Relaxed surfaces of Sc5N4 (R-3m)

Miller indices refer to the conventional cell with roughly a = 3.2 Å, c = 39.4 Å. A slab's termination, or an adsorbate's site, needn't be the most stable one. Unless it was free, the lattice is the bulk crystal's, which may come from another functional.

A (0001) slab with O added as an adsorbate (N16OSc20), relaxed in r2SCAN with the first 20 atoms held:
37
Lattice="6.4067 0 0 -3.2034 5.5484 0 0 0 25.0199" pbc="T T F"
Sc 0 0 6.181
Sc 3.203 0 6.181
Sc -1.602 2.774 6.181
Sc 1.602 2.774 6.181
N 0 1.849 7.308
N 3.203 1.849 7.308
N -1.602 4.624 7.308
N 1.602 4.624 7.308
Sc 1.602 0.925 8.729
Sc 4.805 0.925 8.729
Sc 0 3.699 8.729
Sc 3.203 3.699 8.729
N 0 0 9.951
N 3.203 0 9.951
N -1.602 2.774 9.951
N 1.602 2.774 9.951
Sc 0 1.849 11.26
Sc 3.203 1.849 11.26
Sc -1.602 4.624 11.26
Sc 1.602 4.624 11.26
N 1.606 0.922 12.577
N 4.801 0.922 12.577
N 0 3.704 12.577
N 3.203 3.699 12.563
Sc 0 0.022 13.812
Sc 3.203 0 13.771
Sc -1.583 2.763 13.812
Sc 1.583 2.764 13.812
N -0.001 1.849 15.199
N 3.203 1.875 15.198
N -1.624 4.611 15.198
N 1.623 4.611 15.198
Sc 3.203 3.699 16.26
Sc 1.669 0.885 16.414
Sc 4.736 0.885 16.414
Sc -0.001 3.777 16.414
O 3.202 -0.001 17.358
